Relaxed structures: R-3m PdCoO2(01-12) on Pnma PbBi2S4(001)

6 cells of PdCoO2(01-12) on 2 of PbBi2S4(001), with [2-1-10] along [010]; the film is strained by −3.4% and −4.2% in the plane and +3.8% along its normal. The learned potential PET-MAD placed the film on the substrate, for up to three pairs of terminations. DFT then relaxed up to 6 Å on each side of the interface, with the rest of the substrate held and the rest of the film rigid, and the same atoms of each slab alone.

The interface (32 Bi, 30 Co, 60 O, 16 Pb, 30 Pd and 64 S atoms), relaxed in r2SCAN+rVV10:
232
Lattice="8.1635 0 0 0 11.7526 0 0 0 53.76" pbc="T T F"
S 1.02 11.451 6.698
S 5.102 11.451 6.698
S 3.063 3.12 6.95
S 7.144 3.12 6.95
Pb 1.024 8.902 7.903
Pb 5.105 8.902 7.903
Bi 3.062 0.795 8.098
Bi 7.144 0.795 8.098
S 3.059 6.433 8.411
S 7.141 6.433 8.411
Bi 1.026 4.331 8.459
Bi 5.108 4.331 8.459
S 3.061 9.724 9.658
S 7.143 9.724 9.658
S 1.018 1.959 10.03
S 5.1 1.959 10.03
Bi 3.064 6.978 11.07
Bi 7.146 6.978 11.07
S 1.022 5.214 11.174
S 5.104 5.214 11.174
Bi 1.02 10.943 11.489
Bi 5.102 10.943 11.489
Pb 3.061 2.912 12.036
Pb 7.143 2.912 12.036
S 1.02 8.674 12.729
S 5.102 8.674 12.729
S 3.061 0.205 12.921
S 7.143 0.205 12.921
S 3.061 6.081 13.988
S 7.143 6.081 13.988
S 1.02 2.798 14.179
S 5.102 2.798 14.179
Pb 3.061 8.789 14.872
Pb 7.143 8.789 14.872
Bi 1.02 5.085 15.506
Bi 5.102 5.085 15.506
Bi 3.061 1.201 15.67
Bi 7.143 1.201 15.67
S 1.02 11.126 15.758
S 5.102 11.126 15.758
S 1.02 7.811 16.907
S 5.102 7.811 16.907
S 3.061 3.942 17.265
S 7.143 3.942 17.265
S 3.061 0.627 18.413
S 7.143 0.627 18.413
Bi 1.02 10.552 18.502
Bi 5.102 10.552 18.502
Bi 3.061 6.668 18.666
Bi 7.143 6.668 18.666
Pb 1.02 2.964 19.299
Pb 5.102 2.964 19.299
S 3.061 8.954 19.992
S 7.143 8.954 19.992
S 1.02 5.671 20.184
S 5.102 5.671 20.184
S 1.02 11.547 21.251
S 5.102 11.547 21.251
S 3.061 3.078 21.442
S 7.143 3.078 21.442
Pb 1.02 8.84 22.136
Pb 5.102 8.84 22.136
Bi 3.061 0.791 22.769
Bi 7.143 0.791 22.769
Bi 1.02 4.675 22.933
Bi 5.102 4.675 22.933
S 3.061 6.503 23.021
S 7.143 6.503 23.021
S 3.061 9.818 24.17
S 7.143 9.818 24.17
S 1.02 1.934 24.528
S 5.102 1.934 24.528
S 1.02 5.25 25.676
S 5.102 5.25 25.676
Bi 3.061 7.077 25.765
Bi 7.143 7.077 25.765
Bi 1.02 10.961 25.929
Bi 5.102 10.961 25.929
Pb 3.061 2.912 26.562
Pb 7.143 2.912 26.562
S 1.02 8.674 27.255
S 5.102 8.674 27.255
S 3.061 0.205 27.447
S 7.143 0.205 27.447
S 3.061 6.081 28.514
S 7.143 6.081 28.514
S 1.02 2.798 28.706
S 5.102 2.798 28.706
Pb 3.061 8.789 29.398
Pb 7.143 8.789 29.398
Bi 7.181 1.092 30.126
Bi 1.059 5.053 30.07
Bi 5.086 5.072 30.08
Bi 3.101 1.323 30.191
S 1.019 11.078 30.208
S 5.158 11.084 30.154
S 3.043 3.803 31.638
S 5.127 7.76 31.588
S 0.805 7.815 31.676
S 7.103 4.256 31.956
S 3.199 0.489 32.824
S 7.267 0.754 32.828
Bi 5.178 10.277 32.807
Bi 1.001 10.3 32.878
Bi 7.071 6.395 33.5
Bi 3.001 6.796 33.547
Pb 5.186 2.329 33.88
Pb 1.254 2.303 34.029
S 3.137 9.387 34.413
S 1.141 5.079 34.507
S 4.756 5.064 34.525
S 7.12 9.873 34.91
O 5.651 0.96 35.942
O 2.944 6.898 35.94
O 0.262 0.971 35.971
O 2.939 0.975 35.997
O 0.165 6.965 36.1
O 5.726 6.966 36.108
Co 1.539 5.826 36.576
Co 4.353 5.827 36.582
Co 7.039 11.638 36.595
Pd 0.21 2.832 36.719
Pd 2.945 2.839 36.666
Pd 5.684 2.827 36.705
Pd 2.95 8.739 36.731
Co 1.598 11.738 36.719
Co 4.301 11.734 36.696
Co 7.026 5.897 36.77
Pd 0.239 8.771 36.796
Pd 5.66 8.769 36.793
O 2.946 4.735 37.238
O 0.217 4.731 37.327
O 5.674 4.728 37.328
O 5.658 10.639 37.346
O 0.244 10.638 37.364
O 2.952 10.615 37.355
O 7.029 0.548 38.449
O 1.595 6.405 38.447
O 1.593 0.533 38.51
O 4.307 0.533 38.494
O 4.299 6.405 38.454
O 7.028 6.406 38.545
Pd 1.59 2.383 39.138
Pd 4.307 2.381 39.132
Pd 7.027 2.378 39.14
Co 0.236 5.32 39.123
Co 2.946 5.318 39.078
Co 5.657 5.318 39.125
Pd 1.591 8.244 39.102
Pd 4.305 8.243 39.116
Co 0.222 11.211 39.13
Co 2.951 11.194 39.136
Co 5.674 11.21 39.121
Pd 7.029 8.255 39.186
O 1.592 4.234 39.755
O 4.3 4.233 39.755
O 7.029 4.232 39.77
O 1.583 10.103 39.759
O 4.315 10.103 39.76
O 7.029 10.118 39.767
O 0.226 0.024 40.941
O 2.948 0.021 40.94
O 5.669 0.023 40.938
O 0.229 5.897 40.935
O 2.947 5.898 40.916
O 5.665 5.896 40.935
Pd 0.227 1.869 41.566
Pd 2.948 1.869 41.566
Pd 5.669 1.869 41.566
Co 1.587 4.806 41.567
Co 4.308 4.806 41.567
Co 7.029 4.806 41.567
Pd 0.227 7.745 41.566
Pd 2.948 7.745 41.566
Pd 5.669 7.745 41.566
Co 1.587 10.682 41.567
Co 4.308 10.682 41.567
Co 7.029 10.682 41.567
O 0.227 3.713 42.193
O 2.948 3.713 42.193
O 5.669 3.713 42.193
O 0.227 9.589 42.193
O 2.948 9.589 42.193
O 5.669 9.589 42.193
O 1.587 5.369 43.369
O 4.308 5.369 43.369
O 7.029 5.369 43.369
O 1.587 11.245 43.369
O 4.308 11.245 43.369
O 7.029 11.245 43.369
Pd 1.588 1.342 43.987
Pd 4.309 1.342 43.987
Pd 7.03 1.342 43.987
Co 0.225 4.285 44.01
Co 2.947 4.285 44.01
Co 5.668 4.285 44.01
Pd 1.588 7.218 43.987
Pd 4.309 7.218 43.987
Pd 7.03 7.218 43.987
Co 0.225 10.161 44.01
Co 2.947 10.161 44.01
Co 5.668 10.161 44.01
O 1.587 3.194 44.627
O 4.308 3.194 44.627
O 7.029 3.194 44.627
O 1.587 9.071 44.627
O 4.308 9.071 44.627
O 7.029 9.071 44.627
O 0.225 4.832 45.83
O 2.946 4.832 45.83
O 5.668 4.832 45.83
O 0.225 10.708 45.83
O 2.946 10.708 45.83
O 5.668 10.708 45.83
Pd 0.226 0.851 46.384
Pd 2.947 0.851 46.384
Pd 5.668 0.851 46.384
Co 1.586 3.668 46.42
Co 4.307 3.668 46.42
Co 7.028 3.668 46.42
Pd 0.226 6.727 46.384
Pd 2.947 6.727 46.384
Pd 5.668 6.727 46.384
Co 1.586 9.545 46.42
Co 4.307 9.545 46.42
Co 7.028 9.545 46.42
O 0.225 2.677 47.085
O 2.946 2.677 47.085
O 5.667 2.677 47.085
O 0.225 8.553 47.085
O 2.946 8.553 47.085
O 5.667 8.553 47.085

The strained slab of R-3m PdCoO2(01-12) alone (30 Co, 60 O and 30 Pd atoms), relaxed in r2SCAN+rVV10:
120
Lattice="8.1635 0 0 0 11.7526 0 0 0 25.6" pbc="T T F"
O 0.222 1.08 7.3
O 2.943 1.08 7.3
O 5.664 1.08 7.3
O 0.222 6.957 7.3
O 2.943 6.957 7.3
O 5.664 6.957 7.3
Co 1.583 0.075 7.946
Co 4.304 0.075 7.946
Co 7.025 0.075 7.946
Co 1.583 5.952 7.946
Co 4.304 5.952 7.946
Co 7.025 5.952 7.946
Pd 0.222 2.915 7.962
Pd 2.943 2.915 7.962
Pd 5.664 2.915 7.962
Pd 0.222 8.791 7.962
Pd 2.943 8.791 7.962
Pd 5.664 8.791 7.962
O 0.222 4.798 8.547
O 2.943 4.798 8.547
O 5.664 4.798 8.547
O 0.222 10.674 8.547
O 2.943 10.674 8.547
O 5.664 10.674 8.547
O 1.583 0.562 9.742
O 4.304 0.562 9.742
O 7.025 0.562 9.742
O 1.583 6.438 9.742
O 4.304 6.438 9.742
O 7.025 6.438 9.742
Pd 1.583 2.41 10.367
Pd 4.304 2.41 10.367
Pd 7.025 2.41 10.367
Co 0.222 5.347 10.355
Co 2.943 5.347 10.355
Co 5.664 5.347 10.355
Pd 1.583 8.286 10.367
Pd 4.304 8.286 10.367
Pd 7.025 8.286 10.367
Co 0.222 11.223 10.355
Co 2.943 11.223 10.355
Co 5.664 11.223 10.355
O 1.583 4.257 10.992
O 4.304 4.257 10.992
O 7.025 4.257 10.992
O 1.583 10.133 10.992
O 4.304 10.133 10.992
O 7.025 10.133 10.992
O 0.222 0.041 12.173
O 2.943 0.041 12.173
O 5.664 0.041 12.173
O 0.222 5.917 12.173
O 2.943 5.917 12.173
O 5.664 5.917 12.173
Pd 0.223 1.889 12.8
Pd 2.944 1.889 12.8
Pd 5.665 1.889 12.8
Co 1.583 4.826 12.801
Co 4.304 4.826 12.801
Co 7.025 4.826 12.801
Pd 0.223 7.765 12.8
Pd 2.944 7.765 12.8
Pd 5.665 7.765 12.8
Co 1.583 10.702 12.801
Co 4.304 10.702 12.801
Co 7.025 10.702 12.801
O 0.222 3.733 13.427
O 2.944 3.733 13.427
O 5.665 3.733 13.427
O 0.222 9.61 13.427
O 2.944 9.61 13.427
O 5.665 9.61 13.427
O 1.583 5.389 14.602
O 4.304 5.389 14.602
O 7.025 5.389 14.602
O 1.583 11.265 14.602
O 4.304 11.265 14.602
O 7.025 11.265 14.602
Pd 1.583 1.362 15.22
Pd 4.304 1.362 15.22
Pd 7.026 1.362 15.22
Co 0.221 4.305 15.243
Co 2.942 4.305 15.243
Co 5.663 4.305 15.243
Pd 1.583 7.238 15.22
Pd 4.304 7.238 15.22
Pd 7.026 7.238 15.22
Co 0.221 10.181 15.243
Co 2.942 10.181 15.243
Co 5.663 10.181 15.243
O 1.583 3.214 15.861
O 4.304 3.214 15.861
O 7.025 3.214 15.861
O 1.583 9.091 15.861
O 4.304 9.091 15.861
O 7.025 9.091 15.861
O 0.221 4.852 17.064
O 2.942 4.852 17.064
O 5.663 4.852 17.064
O 0.221 10.728 17.064
O 2.942 10.728 17.064
O 5.663 10.728 17.064
Pd 0.222 0.871 17.618
Pd 2.943 0.871 17.618
Pd 5.664 0.871 17.618
Pd 0.222 6.747 17.618
Pd 2.943 6.747 17.618
Pd 5.664 6.747 17.618
Co 1.581 3.689 17.654
Co 4.302 3.689 17.654
Co 7.024 3.689 17.654
Co 1.581 9.565 17.654
Co 4.302 9.565 17.654
Co 7.024 9.565 17.654
O 0.221 2.697 18.318
O 2.942 2.697 18.318
O 5.663 2.697 18.318
O 0.221 8.573 18.318
O 2.942 8.573 18.318
O 5.663 8.573 18.318
